Relaxed structures: I4/mcm TiSb2(101) on Pnma NiSi(001)

4 cells of TiSb2(101) on 7 of NiSi(001), with [1-3-1] along [2-10]; the film is strained by +4.6% and −3.6% in the plane and −0.5% along its normal. The learned potential PET-MAD placed the film on the substrate, for up to three pairs of terminations. DFT then relaxed up to 6 Å on each side of the interface, with the rest of the substrate held and the rest of the film rigid, and the same atoms of each slab alone.

The interface (70 Ni, 48 Sb, 70 Si and 24 Ti atoms), relaxed in r2SCAN+rVV10:
212
Lattice="3.3285 10.218 0 -9.9855 5.109 0 0 0 40.32" pbc="T T F"
Si -0.831 0.936 7.27
Si -7.488 6.045 7.27
Si -4.159 6.045 7.27
Si -0.831 6.045 7.27
Si -7.488 11.154 7.27
Si -4.159 11.154 7.27
Si -0.831 11.154 7.27
Ni -2.497 2.421 7.687
Ni -9.154 7.53 7.687
Ni -5.825 7.53 7.687
Ni -2.497 7.53 7.687
Ni 0.832 7.53 7.687
Ni -5.825 12.639 7.687
Ni -2.497 12.639 7.687
Ni -9.153 5.022 8.35
Ni -5.824 5.022 8.35
Ni -2.496 5.022 8.35
Ni 0.833 5.022 8.35
Ni -5.824 10.131 8.35
Ni -2.496 10.131 8.35
Ni 0.833 10.131 8.35
Si -4.161 3.463 8.825
Si -0.832 3.463 8.825
Si -7.489 8.572 8.825
Si -4.161 8.572 8.825
Si -0.832 8.572 8.825
Si 2.496 8.572 8.825
Si -4.161 13.681 8.825
Si -2.496 1.612 9.842
Si -9.153 6.721 9.842
Si -5.825 6.721 9.842
Si -2.496 6.721 9.842
Si 0.832 6.721 9.842
Si -5.825 11.83 9.842
Si -2.496 11.83 9.842
Ni -7.489 5.133 10.397
Ni -4.161 5.133 10.397
Ni -0.833 5.133 10.397
Ni -7.489 10.242 10.397
Ni -4.161 10.242 10.397
Ni -0.833 10.242 10.397
Ni 2.496 10.242 10.397
Ni -4.161 2.599 11.058
Ni -0.832 2.599 11.058
Ni -7.489 7.708 11.058
Ni -4.161 7.708 11.058
Ni -0.832 7.708 11.058
Ni 2.496 7.708 11.058
Ni -4.161 12.816 11.058
Si -5.824 4.193 11.654
Si -2.496 4.193 11.654
Si 0.833 4.193 11.654
Si -5.824 9.302 11.654
Si -2.496 9.302 11.654
Si 0.833 9.302 11.654
Si -5.824 14.411 11.654
Si -0.832 0.914 12.569
Si -7.489 6.023 12.569
Si -4.161 6.023 12.569
Si -0.832 6.023 12.569
Si -7.489 11.132 12.569
Si -4.161 11.132 12.569
Si -0.832 11.132 12.569
Ni -2.496 2.513 13.158
Ni -9.153 7.622 13.158
Ni -5.825 7.622 13.158
Ni -2.496 7.622 13.158
Ni 0.832 7.622 13.158
Ni -5.825 12.731 13.158
Ni -2.496 12.731 13.158
Ni -9.153 5.068 13.84
Ni -5.825 5.068 13.84
Ni -2.496 5.068 13.84
Ni 0.832 5.068 13.84
Ni -5.825 10.177 13.84
Ni -2.496 10.177 13.84
Ni 0.832 10.177 13.84
Si -4.161 3.469 14.429
Si -0.832 3.469 14.429
Si -7.489 8.578 14.429
Si -4.161 8.578 14.429
Si -0.832 8.578 14.429
Si 2.496 8.578 14.429
Si -4.161 13.687 14.429
Si -2.47 1.644 15.345
Si -5.819 6.749 15.344
Si 0.833 6.729 15.339
Si -2.512 11.85 15.348
Si -9.147 6.738 15.366
Si -2.533 6.737 15.384
Si -5.83 11.862 15.37
Ni -7.454 5.141 15.947
Ni -0.854 5.134 15.913
Ni -0.815 10.275 15.852
Ni -4.191 5.144 16.031
Ni -4.207 10.245 15.997
Ni -7.466 10.252 15.96
Ni 2.505 10.253 15.993
Ni -0.834 2.534 16.648
Ni -4.153 2.63 16.581
Ni -7.465 7.713 16.61
Ni -0.814 7.711 16.562
Ni 2.457 7.696 16.591
Ni -4.139 12.785 16.622
Ni -4.215 7.683 16.665
Si -2.48 9.299 17.131
Si 0.824 4.13 17.167
Si -2.491 4.169 17.243
Si 0.828 9.306 17.203
Si -5.806 14.385 17.178
Si -5.838 4.156 17.305
Si -5.852 9.32 17.329
Si -0.83 6.069 18.045
Si -0.801 11.096 17.953
Si -7.445 6.044 18.106
Si -7.565 11.093 18.178
Si -4.108 11.225 18.279
Si -0.84 0.957 18.392
Si -4.238 6.051 18.358
Ni -2.489 7.591 18.58
Ni -5.927 12.708 18.612
Ni -9.022 7.567 18.742
Ni 0.874 7.606 18.695
Ni -2.703 2.513 18.779
Ni -2.26 12.71 18.841
Ni -5.954 7.658 18.877
Ni 0.651 4.961 19.28
Ni -2.285 10.174 19.323
Ni -8.88 4.919 19.382
Ni -2.288 5.038 19.411
Ni 0.57 10.09 19.434
Ni -6.181 4.919 19.55
Si -4.049 8.849 19.547
Ni -5.877 10.27 19.483
Si 2.473 8.887 19.676
Si -0.831 3.236 19.842
Si -4.195 3.988 19.944
Si -0.891 8.357 19.945
Si -4.188 13.223 19.997
Si -7.621 8.864 20.13
Sb -0.819 11.563 21.075
Sb -0.409 5.652 21.412
Ti -7.728 6.694 21.469
Sb -5.083 7.916 21.587
Ti -3.775 10.662 21.615
Ti 1.133 8.101 21.7
Sb -6.666 11.212 21.837
Sb -5.974 14.582 21.785
Ti -2.681 4.063 21.954
Sb -5.666 4.761 22.161
Sb -0.561 2.242 22.349
Sb -1.73 8.7 22.43
Sb -7.92 9.03 23.298
Sb -3.692 12.796 23.474
Sb -2.967 6.406 23.579
Sb 1.274 10.247 23.59
Ti -5.858 7.009 24.013
Ti -1.622 10.885 24.042
Ti -6.634 13.321 24.044
Ti -0.77 4.464 24.059
Sb -3.466 3.073 24.427
Sb 0.688 6.921 24.371
Sb -4.344 9.514 24.372
Sb -8.373 5.665 24.497
Sb -0.286 2.275 25.773
Sb -5.283 4.822 25.782
Sb -1.115 8.664 25.78
Sb -6.149 11.189 25.764
Ti 1.218 4.744 26.165
Ti -3.819 7.311 26.17
Ti 0.367 11.145 26.184
Ti -4.633 13.67 26.172
Sb -1.74 5.313 26.584
Sb -6.733 7.868 26.584
Sb 2.421 9.145 26.584
Sb -2.572 11.7 26.584
Sb -3.038 3.148 27.94
Sb -8.031 5.702 27.94
Sb 1.123 6.979 27.94
Sb -3.87 9.534 27.94
Ti -0.955 1.18 28.375
Ti -5.948 3.734 28.375
Ti -1.787 7.566 28.375
Ti -6.78 10.12 28.375
Sb 0.543 3.657 28.76
Sb -4.45 6.211 28.76
Sb -0.289 10.043 28.76
Sb -5.282 12.597 28.76
Sb -1.261 5.402 30.078
Sb -6.254 7.957 30.078
Sb 2.899 9.234 30.078
Sb -2.093 11.789 30.078
Ti -3.877 4.026 30.49
Ti -8.87 6.581 30.49
Ti 0.283 7.858 30.49
Ti -4.71 10.412 30.49
Sb -1.77 1.974 31.118
Sb -6.762 4.528 31.118
Sb -2.602 8.36 31.118
Sb -7.595 10.914 31.118
Sb 0.873 3.615 32.476
Sb -4.12 6.169 32.476
Sb 0.041 10.001 32.476
Sb -4.952 12.556 32.476
Ti -1.999 4.375 32.58
Ti -6.992 6.93 32.58
Ti 2.162 8.207 32.58
Ti -2.831 10.762 32.58
Sb -4.348 2.868 33.096
Sb -9.34 5.423 33.096
Sb -0.187 6.7 33.096
Sb -5.18 9.255 33.096

The strained slab of I4/mcm TiSb2(101) alone (48 Sb and 24 Ti atoms), relaxed in r2SCAN+rVV10:
72
Lattice="3.3285 10.218 0 -9.9855 5.109 0 0 0 25.6" pbc="T T F"
Sb -0.417 5.585 6.945
Sb -5.41 8.14 6.941
Sb -1.249 11.97 6.946
Sb -6.236 14.53 6.953
Ti -2.698 4.075 7.51
Ti -7.688 6.633 7.51
Ti 1.465 7.907 7.511
Ti -3.529 10.456 7.51
Sb -0.574 2.316 7.669
Sb -5.565 4.871 7.671
Sb -1.405 8.698 7.674
Sb -6.401 11.251 7.674
Sb -2.924 6.488 8.929
Sb -7.917 9.043 8.932
Sb 1.233 10.321 8.923
Sb -3.761 12.874 8.92
Ti -0.802 4.487 9.606
Ti -5.795 7.043 9.606
Ti -1.637 10.874 9.607
Ti -6.629 13.428 9.608
Sb -3.399 3.092 10.024
Sb -8.39 5.647 10.025
Sb 0.762 6.924 10.025
Sb -4.231 9.479 10.025
Sb -0.27 2.272 11.312
Sb -5.263 4.827 11.312
Sb -1.102 8.659 11.313
Sb -6.095 11.213 11.313
Ti 1.242 4.739 11.729
Ti -3.75 7.293 11.728
Ti 0.412 11.125 11.727
Ti -4.581 13.679 11.727
Sb -1.702 5.314 12.144
Sb -6.695 7.869 12.144
Sb 2.459 9.146 12.144
Sb -2.534 11.701 12.144
Sb -3 3.149 13.5
Sb -7.993 5.703 13.5
Sb 1.161 6.98 13.5
Sb -3.832 9.535 13.5
Ti -0.917 1.181 13.935
Ti -5.91 3.735 13.935
Ti -1.749 7.567 13.935
Ti -6.742 10.121 13.935
Sb 0.581 3.658 14.32
Sb -4.412 6.212 14.32
Sb -0.251 10.044 14.32
Sb -5.244 12.598 14.32
Sb -1.223 5.404 15.638
Sb -6.216 7.958 15.638
Sb 2.938 9.235 15.638
Sb -2.055 11.79 15.638
Ti -3.839 4.027 16.05
Ti -8.832 6.582 16.05
Ti 0.321 7.859 16.05
Ti -4.671 10.414 16.05
Sb -1.732 1.975 16.678
Sb -6.724 4.529 16.678
Sb -2.564 8.361 16.678
Sb -7.556 10.915 16.678
Sb 0.911 3.616 18.036
Sb -4.082 6.17 18.036
Sb 0.079 10.002 18.036
Sb -4.914 12.557 18.036
Ti -1.961 4.376 18.14
Ti -6.953 6.931 18.14
Ti 2.2 8.208 18.14
Ti -2.793 10.763 18.14
Sb -4.309 2.869 18.656
Sb -9.302 5.424 18.656
Sb -0.149 6.701 18.656
Sb -5.142 9.256 18.656
